Relaxed structures: P6/mmm TaB2(10-12) on Pm-3m KZnF3(100)

4 cells of TaB2(10-12) on 5 of KZnF3(100), with [14-5-3] along [012]; the film is strained by +3.5% and +1.6% in the plane and −1.0% along its normal. The learned potential PET-MAD placed the film on the substrate, for up to three pairs of terminations. DFT then relaxed up to 6 Å on each side of the interface, with the rest of the substrate held and the rest of the film rigid, and the same atoms of each slab alone.

The interface (64 B, 75 F, 25 K, 32 Ta and 25 Zn atoms), relaxed in r2SCAN+rVV10:
221
Lattice="4.0344 8.0688 0 -8.0688 4.0344 0 0 0 44.8" pbc="T T F"
F -2.022 2.016 7.176
F -6.057 6.05 7.176
F -2.022 6.05 7.176
F 2.012 6.05 7.176
F -2.022 10.085 7.176
K -4.037 4.032 7.345
K -0.003 4.032 7.345
K -4.037 8.067 7.345
K -0.003 8.067 7.345
K 4.032 8.067 7.345
Zn -2.021 2.017 9.169
F -0.003 2.015 9.213
F -6.055 4.034 9.213
F -2.021 4.034 9.213
F 2.014 4.034 9.213
F -4.037 6.049 9.213
F -0.003 6.049 9.213
Zn -6.055 6.051 9.169
Zn -2.021 6.051 9.169
Zn 2.014 6.051 9.169
F -2.021 8.069 9.213
F 2.014 8.069 9.213
F -4.037 10.083 9.213
Zn -2.021 10.086 9.169
F -0.003 10.083 9.213
F -2.018 2.016 11.199
K -4.036 4.03 11.235
K -0.002 4.031 11.235
F -6.053 6.05 11.199
F -2.018 6.05 11.199
F 2.016 6.05 11.199
K -4.036 8.065 11.235
K -0.002 8.065 11.235
K 4.033 8.065 11.235
F -2.018 10.085 11.199
F -4.034 2.017 13.215
Zn -2.017 2.017 13.215
F 0 2.017 13.215
F -6.052 4.034 13.215
F -2.017 4.034 13.215
F 2.017 4.034 13.215
Zn -6.052 6.052 13.215
F -4.034 6.052 13.215
Zn -2.017 6.052 13.215
F 0 6.052 13.215
Zn 2.017 6.052 13.215
F -2.017 8.069 13.215
F 2.017 8.069 13.215
F -4.034 10.086 13.215
Zn -2.017 10.086 13.215
K 0 0 15.232
F -2.017 2.017 15.232
K -4.034 4.034 15.232
K 0 4.034 15.232
F -6.052 6.052 15.232
F -2.017 6.052 15.232
F 2.017 6.052 15.232
K -4.034 8.069 15.232
K 0 8.069 15.232
F -2.017 10.086 15.232
F -4.034 2.017 17.249
Zn -2.017 2.017 17.249
F 0 2.017 17.249
F -6.052 4.034 17.249
F -2.017 4.034 17.249
F 2.017 4.034 17.249
Zn -6.052 6.052 17.249
F -4.034 6.052 17.249
Zn -2.017 6.052 17.249
F 0 6.052 17.249
Zn 2.017 6.052 17.249
F -2.017 8.069 17.249
F 2.017 8.069 17.249
F -4.034 10.086 17.249
Zn -2.017 10.086 17.249
K 0 0 19.266
F -2.017 2.017 19.266
K -4.034 4.034 19.266
K 0 4.034 19.266
F -6.052 6.052 19.266
F -2.017 6.052 19.266
F 2.017 6.052 19.266
K -4.034 8.069 19.266
K 0 8.069 19.266
F -2.017 10.086 19.266
F 2.011 4.04 21.147
F -4.007 6.027 21.145
F -4.009 10.084 21.238
F -4.02 2.032 21.333
Zn -2.022 2.034 21.288
F -0.027 1.983 21.296
F -6.054 4.008 21.256
Zn -6.028 6.038 21.26
Zn -2.046 6.051 21.309
F -0.049 6.052 21.299
Zn 2.021 6.056 21.264
F -1.993 8.07 21.334
F 2.002 8.101 21.256
Zn -2.009 10.075 21.304
F -1.997 4.022 21.384
K 0.218 3.952 23.107
F 2.071 6.047 23.191
F -5.924 6.119 23.182
K 0.084 8.027 23.17
K -4.035 12.034 23.198
K -4.18 4.123 23.318
K -4.189 8.126 23.278
F -2.074 1.97 23.449
F -2.371 6.09 23.355
F -2.008 10.139 23.374
F -0.209 5.859 24.716
F 0.22 2.194 25.054
F -1.715 8.193 25.114
F -6.321 3.986 25.185
Zn -1.675 2.007 25.324
Zn -2.037 6.268 25.304
F 2.083 7.892 25.386
Zn -2.055 10.101 25.427
F -2.287 4.115 25.488
F -4.14 6.199 25.483
F -4.035 9.732 25.508
F -4.169 2.534 25.783
F 2.113 4.327 25.794
Zn 0.826 5.866 26.231
Zn -6.515 5.534 26.314
Ta -4.868 9.191 27.342
Ta -2.935 3.16 27.367
Ta 2.139 8.154 27.405
Ta -3.941 6.137 27.496
B -1.768 6.841 27.797
B 0.205 0.8 27.922
B -0.731 3.861 27.92
B -2.719 9.909 27.91
B -0.92 2.142 28.068
B -2.897 8.174 28.094
B -3.931 11.175 28.141
B -1.927 5.114 28.174
Ta 1.29 2.831 28.797
Ta -5.756 3.86 28.791
Ta 0.299 5.866 28.791
Ta -0.711 8.893 28.796
B -2.453 1.602 29.12
B -3.463 4.608 29.191
B 2.601 6.627 29.18
B -4.48 7.652 29.155
B -3.7 2.853 29.604
B 2.35 4.872 29.595
B 1.352 7.897 29.618
B -4.707 5.887 29.654
Ta -2.428 6.633 30.127
Ta -0.424 0.589 30.156
Ta -1.427 3.625 30.168
Ta -3.449 9.661 30.15
B 0.869 4.386 30.573
B -6.185 5.393 30.575
B -0.138 7.408 30.56
B -1.151 10.427 30.557
B 0.635 2.624 31.016
B -6.418 3.627 31.017
B -0.373 5.651 31.042
B -1.374 8.674 31.01
Ta -4.141 4.379 31.49
Ta 1.914 6.402 31.483
Ta -5.154 7.419 31.489
Ta 0.905 9.431 31.49
B -0.837 2.131 31.972
B -1.844 5.162 31.972
B -2.853 8.178 31.964
B -3.865 11.212 31.97
B -2.077 3.398 32.428
B -3.082 6.425 32.424
B 2.97 8.442 32.432
B -4.093 9.447 32.422
Ta 0.227 4.167 32.887
Ta -6.833 5.176 32.887
Ta -0.781 7.193 32.887
Ta -1.79 10.219 32.887
B -3.529 2.915 33.333
B -4.538 5.941 33.333
B 1.514 7.958 33.333
B -5.547 8.967 33.333
B -4.774 4.181 33.788
B 1.278 6.198 33.788
B -5.782 7.207 33.788
B 0.269 9.224 33.788
Ta -1.49 1.913 34.282
Ta -2.499 4.939 34.282
Ta -3.507 7.965 34.282
Ta -4.516 10.991 34.282
B 0.799 2.677 34.71
B -6.262 3.686 34.71
B -0.21 5.703 34.71
B -1.219 8.729 34.71
B -0.475 3.933 35.171
B -7.535 4.941 35.171
B -1.484 6.958 35.171
B -2.492 9.984 35.171
Ta -4.188 2.694 35.584
Ta 1.864 4.711 35.584
Ta -5.196 5.719 35.584
Ta 0.855 7.737 35.584
B -1.934 3.447 36.27
B -2.942 6.473 36.27
B 3.109 8.49 36.27
B -3.951 9.499 36.27
B -2.15 1.694 36.717
B -3.159 4.719 36.717
B 2.893 6.737 36.717
B -4.168 7.745 36.717
Ta 0.216 2.482 36.936
Ta -6.844 3.49 36.936
Ta -0.792 5.507 36.936
Ta -1.801 8.533 36.936
B -4.68 4.211 37.486
B 1.372 6.229 37.486
B -5.688 7.237 37.486
B 0.363 9.254 37.486
B 1.118 4.462 37.738
B -5.942 5.471 37.738
B 0.109 7.488 37.738
B -0.899 10.514 37.738

The strained slab of P6/mmm TaB2(10-12) alone (64 B and 32 Ta atoms), relaxed in r2SCAN+rVV10:
96
Lattice="4.0344 8.0688 0 -8.0688 4.0344 0 0 0 24" pbc="T T F"
Ta -2.832 3.015 6.905
Ta -3.841 6.041 6.905
Ta 2.211 8.058 6.905
Ta -4.849 9.067 6.905
B -0.726 2.037 7.18
B -0.641 3.746 7.203
B -7.702 4.754 7.203
B -1.734 5.062 7.18
B -1.65 6.771 7.203
B -2.743 8.088 7.181
B -2.659 9.797 7.203
B -3.751 11.114 7.179
Ta -5.684 3.746 8.13
Ta 0.368 5.763 8.13
Ta -6.692 6.772 8.13
Ta -0.641 8.789 8.13
B -2.399 1.478 8.565
B -3.408 4.504 8.565
B 2.644 6.522 8.565
B -4.416 7.53 8.565
B -3.651 2.742 9.022
B -4.66 5.768 9.022
B 1.392 7.785 9.022
B -5.668 8.794 9.022
Ta -0.363 0.476 9.511
Ta -1.372 3.502 9.511
Ta -2.381 6.528 9.511
Ta -3.389 9.553 9.511
B 0.908 4.262 9.922
B -6.152 5.27 9.922
B -0.101 7.288 9.922
B -1.109 10.313 9.922
B 0.679 2.505 10.37
B -6.381 3.513 10.37
B -0.33 5.53 10.37
B -1.338 8.556 10.37
Ta -4.096 4.275 10.854
Ta 1.956 6.292 10.854
Ta -5.104 7.301 10.854
Ta 0.947 9.318 10.854
B -0.788 2.016 11.317
B -1.796 5.041 11.317
B -2.805 8.067 11.317
B -3.814 11.093 11.317
B -2.02 3.286 11.784
B -3.028 6.312 11.784
B 3.023 8.329 11.784
B -4.037 9.337 11.784
Ta 0.282 4.053 12.251
Ta -6.778 5.062 12.251
Ta -0.726 7.079 12.251
Ta -1.735 10.105 12.251
B -3.474 2.801 12.696
B -4.483 5.827 12.696
B 1.569 7.844 12.696
B -5.492 8.853 12.696
B -4.719 4.067 13.151
B 1.333 6.084 13.151
B -5.727 7.093 13.151
B 0.324 9.11 13.151
Ta -1.435 1.8 13.645
Ta -2.444 4.825 13.645
Ta -3.452 7.851 13.645
Ta -4.461 10.877 13.645
B 0.854 2.563 14.074
B -6.206 3.572 14.074
B -0.155 5.589 14.074
B -1.163 8.615 14.074
B -0.42 3.819 14.534
B -7.48 4.827 14.534
B -1.429 6.845 14.534
B -2.437 9.87 14.534
Ta -4.133 2.58 14.948
Ta 1.919 4.597 14.948
Ta -5.141 5.606 14.948
Ta 0.91 7.623 14.948
B -1.879 3.333 15.634
B -2.887 6.359 15.634
B 3.164 8.376 15.634
B -3.896 9.385 15.634
B -2.095 1.58 16.081
B -3.104 4.606 16.081
B 2.948 6.623 16.081
B -4.112 7.631 16.081
Ta 0.271 2.368 16.3
Ta -0.737 5.394 16.3
Ta -1.746 8.419 16.3
Ta -2.754 11.445 16.3
B -4.624 4.098 16.849
B 1.427 6.115 16.849
B -5.633 7.123 16.849
B 0.418 9.141 16.849
B 1.173 4.348 17.101
B -5.887 5.357 17.101
B 0.164 7.374 17.101
B -0.844 10.4 17.101

The interface (64 B, 75 F, 25 K, 32 Ta and 25 Zn atoms), relaxed in r2SCAN+rVV10:
221
Lattice="4.0344 8.0688 0 -8.0688 4.0344 0 0 0 44.8" pbc="T T F"
F -2.022 2.016 7.219
F -6.057 6.05 7.219
F -2.022 6.05 7.219
F 2.012 6.05 7.219
F -2.022 10.085 7.219
K -4.037 4.032 7.387
K -0.003 4.032 7.387
K -4.037 8.067 7.387
K -0.003 8.067 7.387
K 4.032 8.067 7.387
Zn -2.021 2.017 9.212
Zn -6.055 6.051 9.212
Zn -2.021 6.051 9.212
Zn 2.014 6.051 9.212
Zn -2.021 10.086 9.212
F -0.003 2.015 9.255
F -6.055 4.034 9.255
F -2.021 4.034 9.255
F 2.014 4.034 9.255
F -4.037 6.049 9.255
F -0.003 6.049 9.255
F -2.021 8.069 9.255
F 2.014 8.069 9.255
F -4.037 10.083 9.255
F -0.003 10.083 9.255
F -2.018 2.016 11.241
F -6.053 6.05 11.241
F -2.018 6.05 11.241
F 2.016 6.05 11.241
F -2.018 10.085 11.241
K -4.036 4.03 11.278
K -0.002 4.031 11.278
K -4.036 8.065 11.278
K -0.002 8.065 11.278
K 4.033 8.065 11.278
F -4.034 2.017 13.257
Zn -2.017 2.017 13.257
F 0 2.017 13.257
F -6.052 4.034 13.257
F -2.017 4.034 13.257
F 2.017 4.034 13.257
Zn -6.052 6.052 13.257
F -4.034 6.052 13.257
Zn -2.017 6.052 13.257
F 0 6.052 13.257
Zn 2.017 6.052 13.257
F -2.017 8.069 13.257
F 2.017 8.069 13.257
F -4.034 10.086 13.257
Zn -2.017 10.086 13.257
K 0 0 15.274
F -2.017 2.017 15.274
K -4.034 4.034 15.274
K 0 4.034 15.274
F -6.052 6.052 15.274
F -2.017 6.052 15.274
F 2.017 6.052 15.274
K -4.034 8.069 15.274
K 0 8.069 15.274
F -2.017 10.086 15.274
F -4.034 2.017 17.292
Zn -2.017 2.017 17.292
F 0 2.017 17.292
F -6.052 4.034 17.292
F -2.017 4.034 17.292
F 2.017 4.034 17.292
Zn -6.052 6.052 17.292
F -4.034 6.052 17.292
Zn -2.017 6.052 17.292
F 0 6.052 17.292
Zn 2.017 6.052 17.292
F -2.017 8.069 17.292
F 2.017 8.069 17.292
F -4.034 10.086 17.292
Zn -2.017 10.086 17.292
K 0 0 19.309
F -2.017 2.017 19.309
K -4.034 4.034 19.309
K 0 4.034 19.309
F -6.052 6.052 19.309
F -2.017 6.052 19.309
F 2.017 6.052 19.309
K -4.034 8.069 19.309
K 0 8.069 19.309
F -2.017 10.086 19.309
F -4.064 10.118 21.16
F -4.005 2.049 21.332
F -0.019 1.999 21.334
F -6.048 4.048 21.25
F -1.987 4.043 21.284
F 2.013 4.055 21.269
F -4.026 6.049 21.278
Zn -2.022 6.031 21.305
Zn -6.046 6.067 21.325
F -2.02 8.021 21.264
Zn -2.059 10.08 21.293
Zn -2.003 2.039 21.373
F 0.016 6.064 21.426
Zn 2.048 6.076 21.377
F 1.989 8.104 21.445
K -0.164 8.186 23.14
K -4.207 4.035 23.175
K 0.16 3.993 23.172
F -2.214 10.006 23.204
K -7.869 3.982 23.345
F -6.028 6.084 23.308
F 2.387 5.89 23.413
F -2.262 5.96 23.38
K -4.009 8.03 23.371
F -1.89 2.435 23.517
F 2.02 8.081 24.609
F 0.074 6.186 24.693
F -0.193 10.077 24.847
F 1.79 3.964 25.133
F -5.964 4.358 25.246
Zn -1.686 5.775 25.215
Zn -2.271 1.77 25.332
Zn 1.895 6.166 25.371
F -3.586 5.086 25.704
Zn -6.192 6.222 25.853
F -0.045 1.482 26.115
F -1.113 4.135 26.092
F -2.163 7.394 26.131
F -3.143 10.138 26.094
Zn -5.346 2.775 26.188
B -3.64 5.051 27.174
B 2.323 7.036 27.322
B -2.684 2.003 27.362
B -4.712 8.062 27.422
B 2.146 5.319 27.607
B 1.149 8.32 27.64
B -3.87 3.28 27.7
B -4.92 6.363 27.661
Ta -0.662 1.009 28.104
Ta -1.645 4.027 28.145
Ta -3.704 10.042 28.103
Ta -2.675 7.08 28.15
B -5.396 2.784 28.47
B 0.683 4.808 28.481
B -6.393 5.813 28.492
B -0.328 7.832 28.473
B 0.451 3.054 28.902
B -6.624 4.063 28.895
B -0.553 6.08 28.858
B -1.567 9.097 28.898
Ta -3.333 1.797 29.525
Ta -4.359 4.821 29.518
Ta 1.712 6.826 29.557
Ta -5.347 7.805 29.591
B -1.046 2.549 29.9
B -2.058 5.578 29.885
B -3.059 8.6 29.913
B -4.082 11.623 29.884
B -1.286 0.79 30.396
B -2.291 3.819 30.416
B -3.296 6.837 30.422
B -4.318 9.862 30.404
Ta -0.027 4.569 30.878
Ta -7.092 5.565 30.894
Ta -1.033 7.603 30.879
Ta -2.052 10.625 30.889
B -3.784 3.316 31.33
B -4.791 6.342 31.348
B 1.259 8.359 31.344
B 2.268 5.347 31.354
B -5.028 4.585 31.794
B 1.02 6.6 31.808
B -6.041 7.613 31.815
B 0.014 9.624 31.809
Ta -1.732 2.324 32.229
Ta -2.734 5.345 32.237
Ta 3.305 7.366 32.238
Ta -3.746 8.37 32.241
B 0.57 3.091 32.721
B -6.49 4.1 32.721
B -0.439 6.117 32.721
B -1.447 9.143 32.721
B 0.342 1.333 33.179
B -0.666 4.359 33.179
B -1.675 7.385 33.179
B -2.683 10.411 33.179
Ta -4.424 3.107 33.657
Ta 1.628 5.124 33.657
Ta -5.432 6.132 33.657
Ta 0.619 8.15 33.657
B -1.122 0.846 34.112
B -2.131 3.872 34.112
B -3.139 6.898 34.112
B -4.148 9.924 34.112
B -2.375 2.11 34.559
B -3.383 5.135 34.559
B 2.668 7.153 34.559
B -4.392 8.161 34.559
Ta -0.095 2.868 34.999
Ta -7.155 3.876 34.999
Ta -1.104 5.894 34.999
Ta -2.112 8.919 34.999
B -4.862 4.643 35.482
B 1.19 6.66 35.482
B -5.87 7.669 35.482
B 0.181 9.686 35.482
B -5.113 2.877 35.925
B 0.938 4.895 35.925
B -6.122 5.903 35.925
B -0.07 7.92 35.925
Ta -2.807 3.647 36.374
Ta -3.815 6.673 36.374
Ta 2.236 8.69 36.374
Ta -4.824 9.699 36.374
B 0.361 1.338 37.236
B -0.647 4.364 37.236
B -1.656 7.39 37.236
B -2.664 10.416 37.236
B -0.77 2.642 37.279
B -1.779 5.668 37.279
B -2.787 8.693 37.279
B -3.796 11.719 37.279
Ta 1.454 3.386 37.605
Ta -5.606 4.395 37.605
Ta 0.446 6.412 37.605
Ta -0.563 9.438 37.605

The strained slab of P6/mmm TaB2(10-12) alone (64 B and 32 Ta atoms), relaxed in r2SCAN+rVV10:
96
Lattice="4.0344 8.0688 0 -8.0688 4.0344 0 0 0 24" pbc="T T F"
B -2.615 2.061 6.858
B -3.623 5.087 6.858
B 2.428 7.104 6.858
B -4.632 8.112 6.858
B -3.868 3.324 7.122
B 2.183 5.341 7.122
B -4.877 6.35 7.122
B 1.175 8.367 7.122
Ta -0.683 1.024 7.687
Ta -1.692 4.049 7.687
Ta -2.701 7.075 7.687
Ta -3.709 10.101 7.687
B -5.375 2.822 7.93
B 0.677 4.839 7.93
B -6.383 5.848 7.93
B -0.332 7.865 7.93
B 0.455 3.084 8.377
B -6.605 4.093 8.377
B -0.553 6.11 8.377
B -1.562 9.136 8.377
Ta -3.347 1.817 9.047
Ta -4.356 4.843 9.047
Ta 1.696 6.86 9.047
Ta -5.364 7.868 9.047
B -1.027 2.59 9.42
B -2.036 5.616 9.42
B -3.044 8.642 9.42
B -4.053 11.668 9.42
B -1.278 0.826 9.893
B -2.287 3.851 9.893
B -3.295 6.877 9.893
B -4.304 9.903 9.893
Ta -0.016 4.608 10.379
Ta -7.076 5.617 10.379
Ta -1.024 7.634 10.379
Ta -2.033 10.66 10.379
B -3.775 3.355 10.838
B 2.277 5.373 10.838
B -4.783 6.381 10.838
B 1.268 8.398 10.838
B -5.013 4.624 11.303
B 1.039 6.641 11.303
B -6.021 7.649 11.303
B 0.03 9.667 11.303
Ta -1.721 2.359 11.734
Ta -2.73 5.385 11.734
Ta 3.322 7.402 11.734
Ta -3.738 8.41 11.734
B 0.586 3.128 12.217
B -6.474 4.137 12.217
B -0.422 6.154 12.217
B -1.431 9.18 12.217
B 0.359 1.371 12.675
B -0.65 4.397 12.675
B -1.659 7.422 12.675
B -2.667 10.448 12.675
Ta -4.408 3.144 13.153
Ta 1.644 5.161 13.153
Ta -5.416 6.17 13.153
Ta 0.635 8.187 13.153
B -1.106 0.883 13.608
B -2.115 3.909 13.608
B -3.123 6.935 13.608
B -4.132 9.961 13.608
B -2.358 2.147 14.055
B -3.367 5.173 14.055
B 2.684 7.19 14.055
B -4.376 8.199 14.055
Ta -0.079 2.905 14.495
Ta -7.139 3.914 14.495
Ta -1.088 5.931 14.495
Ta -2.096 8.957 14.495
B -4.846 4.68 14.978
B 1.206 6.698 14.978
B -5.854 7.706 14.978
B 0.197 9.723 14.978
B -5.097 2.915 15.421
B 0.954 4.932 15.421
B -6.106 5.941 15.421
B -0.054 7.958 15.421
Ta -2.791 3.685 15.87
Ta -3.799 6.71 15.87
Ta 2.252 8.728 15.87
Ta -4.808 9.736 15.87
B 0.377 1.376 16.732
B -0.631 4.401 16.732
B -1.64 7.427 16.732
B -2.648 10.453 16.732
B -0.754 2.679 16.776
B -1.762 5.705 16.776
B -2.771 8.731 16.776
B -3.78 11.757 16.776
Ta 1.47 3.424 17.101
Ta -5.59 4.432 17.101
Ta 0.462 6.449 17.101
Ta -0.547 9.475 17.101

The interface (64 B, 75 F, 25 K, 32 Ta and 25 Zn atoms), relaxed in r2SCAN+rVV10:
221
Lattice="4.0344 8.0688 0 -8.0688 4.0344 0 0 0 44.8" pbc="T T F"
F -4.041 2.02 6.758
Zn -2.025 2.018 6.824
F -0.006 2.02 6.758
F -6.061 4.033 6.756
F -2.027 4.033 6.756
F 2.008 4.033 6.756
Zn -6.059 6.052 6.824
F -4.041 6.055 6.758
Zn -2.025 6.052 6.824
F -0.006 6.055 6.758
Zn 2.01 6.052 6.824
F -2.027 8.067 6.756
F 2.008 8.067 6.756
F -4.041 10.089 6.758
Zn -2.025 10.087 6.824
K -4.039 4.034 8.743
K -0.005 4.034 8.743
K -4.039 8.068 8.743
K -0.005 8.068 8.743
K 4.029 8.068 8.743
F -2.021 2.017 8.811
F -6.055 6.051 8.811
F -2.021 6.051 8.811
F 2.013 6.051 8.811
F -2.021 10.085 8.811
Zn -2.021 2.019 10.825
F -0.004 2.017 10.821
F -6.056 4.036 10.822
F -2.022 4.036 10.822
F 2.013 4.036 10.822
Zn -6.055 6.053 10.825
F -4.038 6.051 10.821
Zn -2.021 6.053 10.825
F -0.004 6.051 10.821
Zn 2.013 6.053 10.825
F -2.022 8.071 10.822
F 2.013 8.071 10.822
F -4.038 10.085 10.821
Zn -2.021 10.088 10.825
F -0.004 10.085 10.821
K 0 0 12.836
F -2.017 2.017 12.836
K -4.034 4.034 12.836
K 0 4.034 12.836
F -6.052 6.052 12.836
F -2.017 6.052 12.836
F 2.017 6.052 12.836
K -4.034 8.069 12.836
K 0 8.069 12.836
F -2.017 10.086 12.836
F -4.034 2.017 14.853
Zn -2.017 2.017 14.853
F 0 2.017 14.853
F -6.052 4.034 14.853
F -2.017 4.034 14.853
F 2.017 4.034 14.853
Zn -6.052 6.052 14.853
F -4.034 6.052 14.853
Zn -2.017 6.052 14.853
F 0 6.052 14.853
Zn 2.017 6.052 14.853
F -2.017 8.069 14.853
F 2.017 8.069 14.853
F -4.034 10.086 14.853
Zn -2.017 10.086 14.853
K 0 0 16.87
F -2.017 2.017 16.87
K -4.034 4.034 16.87
K 0 4.034 16.87
F -6.052 6.052 16.87
F -2.017 6.052 16.87
F 2.017 6.052 16.87
K -4.034 8.069 16.87
K 0 8.069 16.87
F -2.017 10.086 16.87
F -4.034 2.017 18.887
Zn -2.017 2.017 18.887
F 0 2.017 18.887
F -6.052 4.034 18.887
F -2.017 4.034 18.887
F 2.017 4.034 18.887
Zn -6.052 6.052 18.887
F -4.034 6.052 18.887
Zn -2.017 6.052 18.887
F 0 6.052 18.887
Zn 2.017 6.052 18.887
F -2.017 8.069 18.887
F 2.017 8.069 18.887
F -4.034 10.086 18.887
Zn -2.017 10.086 18.887
F -2.039 1.975 20.912
K -4.012 4.036 20.933
K 0.007 4.008 20.89
K -8.057 4.052 20.895
F -1.9 6.036 20.908
F -6.039 6.123 20.909
F 1.884 6.134 20.908
K -4.012 8.069 20.896
K -0.008 8.108 20.893
F -1.969 10.033 20.915
F -6.036 4.047 22.766
F -4.102 10.119 22.79
Zn -2.001 2.045 22.942
F -0.042 2.009 22.904
F -1.922 4.035 22.893
F 1.987 4.151 22.906
Zn -1.953 6 22.918
Zn -6.019 6.096 22.892
F -3.943 6.069 22.889
Zn 1.983 6.13 22.893
F -1.961 7.99 22.919
Zn -2.003 10.069 22.904
F -3.949 2.05 23.043
F 2.001 8.093 23.115
F 0.028 6.08 23.368
K -4.081 8.167 24.729
K -7.808 4.173 24.836
F -6.029 6.137 24.787
F -2.126 10.03 24.794
K -4.627 3.993 25.191
K 0.26 3.936 25.32
K -0.059 8.267 25.256
F -1.733 1.597 25.655
F -2.254 4.41 25.706
F 2.934 6.312 25.722
Ta -1.548 1.535 27.701
Ta -2.48 4.687 27.707
Ta -4.568 10.476 27.704
B -1.275 6.653 27.879
Ta -3.45 7.518 27.857
B 0.642 2.233 28.114
B -6.408 3.249 28.085
B -0.296 5.298 28.122
B -1.308 8.325 28.118
B -2.42 9.623 28.057
B -7.584 4.525 28.228
B -0.492 3.551 28.332
Ta -4.348 2.278 29.015
Ta 1.711 4.255 29.041
Ta -5.378 5.274 29.012
Ta 0.713 7.305 29.033
B -2.063 3.04 29.408
B 2.985 8.046 29.403
B -3.103 6.041 29.527
B -4.083 9.051 29.482
B -2.302 1.263 29.889
B -3.312 4.287 29.89
B 2.744 6.297 29.9
B -4.323 7.301 29.927
Ta -0.041 2.013 30.385
Ta -1.036 5.043 30.406
Ta -2.023 8.082 30.424
Ta -3.057 11.085 30.388
B -4.803 3.787 30.81
B 1.256 5.804 30.819
B -5.823 6.803 30.824
B 0.251 8.841 30.818
B 0.012 7.074 31.25
B 1.022 4.044 31.275
B -6.047 5.05 31.263
B -0.991 10.103 31.256
Ta -2.745 2.795 31.739
Ta 2.303 7.839 31.744
Ta -3.766 5.811 31.764
Ta -4.77 8.844 31.755
B -0.455 3.56 32.209
B -7.512 4.558 32.207
B -1.46 6.588 32.219
B -2.467 9.607 32.213
B -0.677 1.799 32.674
B -1.687 4.833 32.68
B -2.692 7.852 32.682
B -3.7 10.874 32.675
Ta -5.436 3.576 33.143
Ta 0.616 5.593 33.143
Ta -6.444 6.602 33.143
Ta -0.393 8.619 33.143
B -2.132 1.316 33.588
B -3.141 4.341 33.588
B 2.911 6.359 33.588
B -4.149 7.367 33.588
B -3.377 2.581 34.043
B -4.385 5.607 34.043
B 1.666 7.624 34.043
B -5.394 8.633 34.043
Ta -0.093 0.314 34.537
Ta -1.101 3.34 34.537
Ta -2.11 6.365 34.537
Ta -3.119 9.391 34.537
B 1.187 4.103 34.966
B -5.873 5.112 34.966
B 0.179 7.129 34.966
B -0.83 10.155 34.966
B 0.922 2.333 35.426
B -6.138 3.342 35.426
B -0.086 5.359 35.426
B -1.095 8.385 35.426
Ta -3.799 4.12 35.84
Ta 2.253 6.137 35.84
Ta -4.808 7.146 35.84
Ta 1.244 9.163 35.84
B -0.536 1.848 36.526
B -1.545 4.873 36.526
B -2.554 7.899 36.526
B -3.562 10.925 36.526
B -1.762 3.12 36.973
B -2.77 6.146 36.973
B 3.281 8.163 36.973
B -3.779 9.171 36.973
Ta 0.605 3.908 37.192
Ta -6.455 4.916 37.192
Ta -0.404 6.934 37.192
Ta -1.412 9.96 37.192
B -3.282 2.612 37.741
B -4.291 5.638 37.741
B 1.761 7.655 37.741
B -5.299 8.664 37.741
B -4.545 3.871 37.993
B 1.507 5.889 37.993
B -5.553 6.897 37.993
B 0.498 8.914 37.993
